Relaxed structures from a DFT study of CH3CH(CH3)CH3 adsorbed on Al-terminated θ-CuAl2(001)

They can include metastable forms and reference structures, such as a clean host or a free molecule. Learned potentials proposed many of the starting structures, and made any amorphous part.

A slab (Al64C4Cu24H10), relaxed in rev-vdW-DF2 with the first 48 atoms held:
102
Lattice="12.0884 0 0 0 12.0884 0 0 0 25" pbc="T T F"
Al 3.979 0.957 6
Al 10.023 0.957 6
Al 0.957 2.065 6
Al 7.001 2.065 6
Al 5.088 3.979 6
Al 11.132 3.979 6
Al 2.065 5.088 6
Al 8.11 5.088 6
Al 3.979 7.001 6
Al 10.023 7.001 6
Al 0.957 8.11 6
Al 7.001 8.11 6
Al 5.088 10.023 6
Al 11.132 10.023 6
Al 2.065 11.132 6
Al 8.11 11.132 6
Cu 0 0 7.218
Cu 6.044 0 7.218
Cu 3.022 3.022 7.218
Cu 9.066 3.022 7.218
Cu 0 6.044 7.218
Cu 6.044 6.044 7.218
Cu 3.022 9.066 7.218
Cu 9.066 9.066 7.218
Al 2.065 0.957 8.435
Al 8.11 0.957 8.435
Al 5.088 2.065 8.435
Al 11.132 2.065 8.435
Al 0.957 3.979 8.435
Al 7.001 3.979 8.435
Al 3.979 5.088 8.435
Al 10.023 5.088 8.435
Al 2.065 7.001 8.435
Al 8.11 7.001 8.435
Al 5.088 8.11 8.435
Al 11.132 8.11 8.435
Al 0.957 10.023 8.435
Al 7.001 10.023 8.435
Al 3.979 11.132 8.435
Al 10.023 11.132 8.435
Cu 0 0 9.653
Cu 6.044 0 9.653
Cu 3.022 3.022 9.653
Cu 9.066 3.022 9.653
Cu 0 6.044 9.653
Cu 6.044 6.044 9.653
Cu 3.022 9.066 9.653
Cu 9.066 9.066 9.653
Al 3.967 0.945 10.817
Al 10.012 0.942 10.817
Al 0.948 2.076 10.818
Al 6.989 2.076 10.818
Al 5.098 3.967 10.818
Al 11.146 3.964 10.81
Al 2.076 5.098 10.814
Al 8.116 5.096 10.813
Al 3.967 6.989 10.816
Al 10.006 6.985 10.813
Al 0.947 8.125 10.81
Al 6.991 8.118 10.818
Al 5.101 10.01 10.816
Al 11.145 10.017 10.811
Al 2.076 11.142 10.816
Al 8.121 11.14 10.817
Cu -0.001 0.004 12.124
Cu 3.022 3.02 12.126
Cu 9.065 3.012 12.123
Cu 6.038 6.042 12.124
Cu 12.081 6.046 12.121
Cu 3.025 9.063 12.124
Cu 9.067 9.06 12.127
Cu 6.043 12.087 12.126
Al 2.094 0.926 13.104
Al 8.144 0.915 13.1
Al 5.123 2.1 13.099
Al 11.166 2.101 13.1
Al 0.931 3.959 13.106
Al 6.979 3.955 13.109
Al 3.944 5.116 13.104
Al 9.981 5.11 13.083
Al 2.088 6.97 13.097
Al 8.131 6.966 13.106
Al 5.119 8.138 13.103
Al 11.182 8.164 13.068
Al 0.943 10.011 13.112
Al 6.975 9.993 13.106
Al 10.003 11.149 13.109
Al 3.948 11.158 13.102
H 11.171 6.983 15.317
H 11.671 4.802 16.4
H 1.294 6.703 16.429
C 11.21 6.938 16.43
H 9.929 5.169 16.484
H 0.745 8.397 16.517
H 9.138 7.6 16.614
H 10.328 8.926 16.634
C 10.925 5.491 16.828
C 0.525 7.37 16.852
C 10.141 7.891 16.963
H 10.953 5.378 17.925
H 0.626 7.345 17.95
H 10.13 7.885 18.065

A slab (Al64C4Cu24H10), relaxed in rev-vdW-DF2 with the first 48 atoms held:
102
Lattice="12.0884 0 0 0 12.0884 0 0 0 25" pbc="T T F"
Al 3.979 0.957 6
Al 10.023 0.957 6
Al 0.957 2.065 6
Al 7.001 2.065 6
Al 5.088 3.979 6
Al 11.132 3.979 6
Al 2.065 5.088 6
Al 8.11 5.088 6
Al 3.979 7.001 6
Al 10.023 7.001 6
Al 0.957 8.11 6
Al 7.001 8.11 6
Al 5.088 10.023 6
Al 11.132 10.023 6
Al 2.065 11.132 6
Al 8.11 11.132 6
Cu 0 0 7.218
Cu 6.044 0 7.218
Cu 3.022 3.022 7.218
Cu 9.066 3.022 7.218
Cu 0 6.044 7.218
Cu 6.044 6.044 7.218
Cu 3.022 9.066 7.218
Cu 9.066 9.066 7.218
Al 2.065 0.957 8.435
Al 8.11 0.957 8.435
Al 5.088 2.065 8.435
Al 11.132 2.065 8.435
Al 0.957 3.979 8.435
Al 7.001 3.979 8.435
Al 3.979 5.088 8.435
Al 10.023 5.088 8.435
Al 2.065 7.001 8.435
Al 8.11 7.001 8.435
Al 5.088 8.11 8.435
Al 11.132 8.11 8.435
Al 0.957 10.023 8.435
Al 7.001 10.023 8.435
Al 3.979 11.132 8.435
Al 10.023 11.132 8.435
Cu 0 0 9.653
Cu 6.044 0 9.653
Cu 3.022 3.022 9.653
Cu 9.066 3.022 9.653
Cu 0 6.044 9.653
Cu 6.044 6.044 9.653
Cu 3.022 9.066 9.653
Cu 9.066 9.066 9.653
Al 10.01 0.945 10.816
Al 3.965 0.95 10.807
Al 0.946 2.076 10.815
Al 6.989 2.073 10.817
Al 5.099 3.964 10.817
Al 11.143 3.967 10.817
Al 2.075 5.1 10.817
Al 8.121 5.097 10.819
Al 3.967 6.988 10.813
Al 10.013 6.989 10.818
Al 0.948 8.121 10.816
Al 6.995 8.117 10.814
Al 5.106 10.005 10.814
Al 11.146 10.011 10.817
Al 2.074 11.147 10.808
Al 8.121 11.141 10.816
Cu 3.023 3.028 12.123
Cu 9.066 3.021 12.126
Cu 0.001 6.043 12.126
Cu 6.047 6.033 12.124
Cu 3.031 9.069 12.124
Cu 9.076 9.064 12.124
Cu 6.043 12.079 12.125
Cu 12.085 12.087 12.123
Al 2.077 0.948 13.11
Al 8.132 0.928 13.107
Al 5.103 2.076 13.11
Al 11.161 2.092 13.103
Al 0.927 3.948 13.103
Al 6.963 3.932 13.099
Al 3.945 5.123 13.1
Al 9.988 5.122 13.1
Al 2.093 6.982 13.108
Al 8.133 6.978 13.11
Al 5.129 8.129 13.089
Al 11.173 8.142 13.102
Al 0.94 10 13.104
Al 6.982 9.985 13.1
Al 3.925 11.19 13.062
Al 9.99 11.163 13.101
H 4.24 10.361 15.318
H 5.122 0.331 16.41
C 4.258 10.414 16.434
H 6.329 11.109 16.447
H 2.623 11.86 16.48
H 3.828 8.279 16.605
H 5.567 8.671 16.567
H 2.093 10.16 16.564
C 5.34 11.421 16.821
C 4.585 9.008 16.935
C 2.873 10.868 16.889
H 5.408 11.514 17.917
H 4.614 8.988 18.038
H 2.83 10.934 17.988

A slab (Al64C4Cu24H10), relaxed in rev-vdW-DF2 with the first 48 atoms held:
102
Lattice="12.0884 0 0 0 12.0884 0 0 0 25" pbc="T T F"
Al 3.979 0.957 6
Al 10.023 0.957 6
Al 0.957 2.065 6
Al 7.001 2.065 6
Al 5.088 3.979 6
Al 11.132 3.979 6
Al 2.065 5.088 6
Al 8.11 5.088 6
Al 3.979 7.001 6
Al 10.023 7.001 6
Al 0.957 8.11 6
Al 7.001 8.11 6
Al 5.088 10.023 6
Al 11.132 10.023 6
Al 2.065 11.132 6
Al 8.11 11.132 6
Cu 0 0 7.218
Cu 6.044 0 7.218
Cu 3.022 3.022 7.218
Cu 9.066 3.022 7.218
Cu 0 6.044 7.218
Cu 6.044 6.044 7.218
Cu 3.022 9.066 7.218
Cu 9.066 9.066 7.218
Al 2.065 0.957 8.435
Al 8.11 0.957 8.435
Al 5.088 2.065 8.435
Al 11.132 2.065 8.435
Al 0.957 3.979 8.435
Al 7.001 3.979 8.435
Al 3.979 5.088 8.435
Al 10.023 5.088 8.435
Al 2.065 7.001 8.435
Al 8.11 7.001 8.435
Al 5.088 8.11 8.435
Al 11.132 8.11 8.435
Al 0.957 10.023 8.435
Al 7.001 10.023 8.435
Al 3.979 11.132 8.435
Al 10.023 11.132 8.435
Cu 0 0 9.653
Cu 6.044 0 9.653
Cu 3.022 3.022 9.653
Cu 9.066 3.022 9.653
Cu 0 6.044 9.653
Cu 6.044 6.044 9.653
Cu 3.022 9.066 9.653
Cu 9.066 9.066 9.653
Al 3.967 0.945 10.817
Al 10.012 0.941 10.817
Al 0.948 2.076 10.818
Al 6.989 2.075 10.818
Al 5.098 3.967 10.818
Al 11.145 3.963 10.81
Al 2.074 5.098 10.815
Al 8.115 5.095 10.812
Al 3.965 6.989 10.817
Al 10.005 6.984 10.813
Al 0.948 8.125 10.809
Al 6.99 8.118 10.817
Al 5.101 10.011 10.816
Al 11.146 10.017 10.809
Al 2.076 11.142 10.816
Al 8.121 11.139 10.817
Cu -0.001 0.004 12.124
Cu 3.022 3.02 12.126
Cu 9.065 3.01 12.123
Cu 6.035 6.042 12.124
Cu 12.08 6.046 12.122
Cu 3.025 9.064 12.124
Cu 9.068 9.058 12.127
Cu 6.043 12.087 12.126
Al 2.094 0.926 13.104
Al 8.145 0.912 13.1
Al 5.123 2.1 13.099
Al 11.166 2.101 13.1
Al 0.93 3.959 13.108
Al 6.98 3.956 13.11
Al 3.939 5.119 13.102
Al 9.978 5.108 13.081
Al 2.084 6.975 13.101
Al 8.128 6.964 13.102
Al 5.12 8.14 13.101
Al 11.185 8.165 13.065
Al 0.945 10.013 13.113
Al 6.977 9.993 13.107
Al 10.004 11.146 13.109
Al 3.948 11.158 13.103
H 11.009 7.074 15.298
C 11.006 7.078 16.414
H 11.392 4.929 16.489
H 9.662 5.358 16.493
H 1.077 6.769 16.506
H 8.952 7.814 16.485
H 0.587 8.483 16.496
H 10.185 9.1 16.494
C 10.656 5.659 16.861
C 0.318 7.482 16.869
C 9.951 8.088 16.861
H 10.642 5.593 17.961
H 0.378 7.504 17.97
H 9.896 8.132 17.961

A slab (Al64C4Cu24H10), relaxed in rev-vdW-DF2 with the first 48 atoms held:
102
Lattice="12.0884 0 0 0 12.0884 0 0 0 25" pbc="T T F"
Al 3.979 0.957 6
Al 10.023 0.957 6
Al 0.957 2.065 6
Al 7.001 2.065 6
Al 5.088 3.979 6
Al 11.132 3.979 6
Al 2.065 5.088 6
Al 8.11 5.088 6
Al 3.979 7.001 6
Al 10.023 7.001 6
Al 0.957 8.11 6
Al 7.001 8.11 6
Al 5.088 10.023 6
Al 11.132 10.023 6
Al 2.065 11.132 6
Al 8.11 11.132 6
Cu 0 0 7.218
Cu 6.044 0 7.218
Cu 3.022 3.022 7.218
Cu 9.066 3.022 7.218
Cu 0 6.044 7.218
Cu 6.044 6.044 7.218
Cu 3.022 9.066 7.218
Cu 9.066 9.066 7.218
Al 2.065 0.957 8.435
Al 8.11 0.957 8.435
Al 5.088 2.065 8.435
Al 11.132 2.065 8.435
Al 0.957 3.979 8.435
Al 7.001 3.979 8.435
Al 3.979 5.088 8.435
Al 10.023 5.088 8.435
Al 2.065 7.001 8.435
Al 8.11 7.001 8.435
Al 5.088 8.11 8.435
Al 11.132 8.11 8.435
Al 0.957 10.023 8.435
Al 7.001 10.023 8.435
Al 3.979 11.132 8.435
Al 10.023 11.132 8.435
Cu 0 0 9.653
Cu 6.044 0 9.653
Cu 3.022 3.022 9.653
Cu 9.066 3.022 9.653
Cu 0 6.044 9.653
Cu 6.044 6.044 9.653
Cu 3.022 9.066 9.653
Cu 9.066 9.066 9.653
Al 3.966 0.945 10.813
Al 10.017 0.942 10.807
Al 0.942 2.077 10.817
Al 6.983 2.083 10.813
Al 5.095 3.973 10.814
Al 11.139 3.967 10.817
Al 2.075 5.099 10.819
Al 8.119 5.099 10.816
Al 3.967 6.99 10.818
Al 10.011 6.988 10.816
Al 0.945 8.121 10.817
Al 6.989 8.123 10.817
Al 5.098 10.014 10.816
Al 11.143 10.012 10.815
Al 2.078 11.142 10.817
Al 8.125 11.14 10.808
Cu 0.007 0.001 12.123
Cu 6.048 0.009 12.125
Cu 3.012 3.025 12.124
Cu 9.057 3.021 12.125
Cu 12.087 6.044 12.126
Cu 6.042 6.053 12.124
Cu 3.021 9.067 12.126
Cu 9.065 9.062 12.123
Al 2.102 0.923 13.1
Al 8.168 0.902 13.061
Al 5.107 2.106 13.091
Al 11.144 2.082 13.109
Al 0.911 3.941 13.099
Al 6.963 3.959 13.101
Al 3.955 5.111 13.11
Al 9.994 5.11 13.107
Al 2.1 6.966 13.1
Al 8.14 6.968 13.101
Al 5.119 8.149 13.102
Al 11.159 8.139 13.103
Al 0.926 9.994 13.103
Al 6.976 10.004 13.102
Al 10.015 11.143 13.109
Al 3.96 11.159 13.109
H 7.365 1.161 15.315
C 7.445 1.159 16.43
H 9.527 1.813 16.37
H 8.349 3.147 16.445
H 8.721 11.476 16.424
H 6.98 11.116 16.541
H 5.282 0.944 16.646
H 5.845 2.634 16.615
C 8.565 2.128 16.804
C 7.768 11.818 16.858
C 6.091 1.62 16.967
H 8.688 2.174 17.898
H 7.855 11.754 17.955
H 6.098 1.636 18.069

A slab (Al64C4Cu24H10), relaxed in rev-vdW-DF2 with the first 48 atoms held:
102
Lattice="12.0884 0 0 0 12.0884 0 0 0 25" pbc="T T F"
Al 3.979 0.957 6
Al 10.023 0.957 6
Al 0.957 2.065 6
Al 7.001 2.065 6
Al 5.088 3.979 6
Al 11.132 3.979 6
Al 2.065 5.088 6
Al 8.11 5.088 6
Al 3.979 7.001 6
Al 10.023 7.001 6
Al 0.957 8.11 6
Al 7.001 8.11 6
Al 5.088 10.023 6
Al 11.132 10.023 6
Al 2.065 11.132 6
Al 8.11 11.132 6
Cu 0 0 7.218
Cu 6.044 0 7.218
Cu 3.022 3.022 7.218
Cu 9.066 3.022 7.218
Cu 0 6.044 7.218
Cu 6.044 6.044 7.218
Cu 3.022 9.066 7.218
Cu 9.066 9.066 7.218
Al 2.065 0.957 8.435
Al 8.11 0.957 8.435
Al 5.088 2.065 8.435
Al 11.132 2.065 8.435
Al 0.957 3.979 8.435
Al 7.001 3.979 8.435
Al 3.979 5.088 8.435
Al 10.023 5.088 8.435
Al 2.065 7.001 8.435
Al 8.11 7.001 8.435
Al 5.088 8.11 8.435
Al 11.132 8.11 8.435
Al 0.957 10.023 8.435
Al 7.001 10.023 8.435
Al 3.979 11.132 8.435
Al 10.023 11.132 8.435
Cu 0 0 9.653
Cu 6.044 0 9.653
Cu 3.022 3.022 9.653
Cu 9.066 3.022 9.653
Cu 0 6.044 9.653
Cu 6.044 6.044 9.653
Cu 3.022 9.066 9.653
Cu 9.066 9.066 9.653
Al 3.968 0.946 10.814
Al 10.012 0.946 10.816
Al 0.941 2.075 10.809
Al 6.99 2.074 10.818
Al 5.102 3.965 10.811
Al 11.138 3.965 10.81
Al 2.082 5.105 10.813
Al 8.124 5.099 10.817
Al 3.971 6.994 10.813
Al 10.015 6.99 10.817
Al 0.949 8.12 10.818
Al 6.991 8.121 10.818
Al 5.099 10.012 10.818
Al 11.145 10.01 10.816
Al 2.078 11.144 10.816
Al 8.122 11.143 10.817
Cu 6.046 0.001 12.126
Cu 3.019 3.029 12.121
Cu 9.061 3.023 12.124
Cu 0.007 6.043 12.127
Cu 6.054 6.046 12.123
Cu 3.024 9.072 12.124
Cu 9.068 9.067 12.126
Cu 0.003 12.086 12.124
Al 2.096 0.933 13.096
Al 8.141 0.928 13.104
Al 5.106 2.091 13.108
Al 11.142 2.078 13.112
Al 0.901 3.927 13.066
Al 6.964 3.944 13.1
Al 3.958 5.128 13.086
Al 10.007 5.107 13.11
Al 2.101 6.979 13.105
Al 8.152 6.966 13.1
Al 5.111 8.132 13.109
Al 11.162 8.135 13.106
Al 0.928 9.992 13.103
Al 6.967 9.988 13.1
Al 3.951 11.166 13.104
Al 9.997 11.162 13.102
H 2.019 3.97 15.316
H 2.461 1.779 16.413
H 0.721 2.168 16.443
C 2.027 3.919 16.43
H 4.196 3.656 16.47
H 12.05 4.613 16.57
H 3.668 5.356 16.564
H 1.172 5.92 16.611
C 1.71 2.477 16.819
C 3.428 4.329 16.884
C 0.962 4.89 16.939
H 1.705 2.362 17.916
H 3.505 4.293 17.983
H 0.928 4.886 18.041
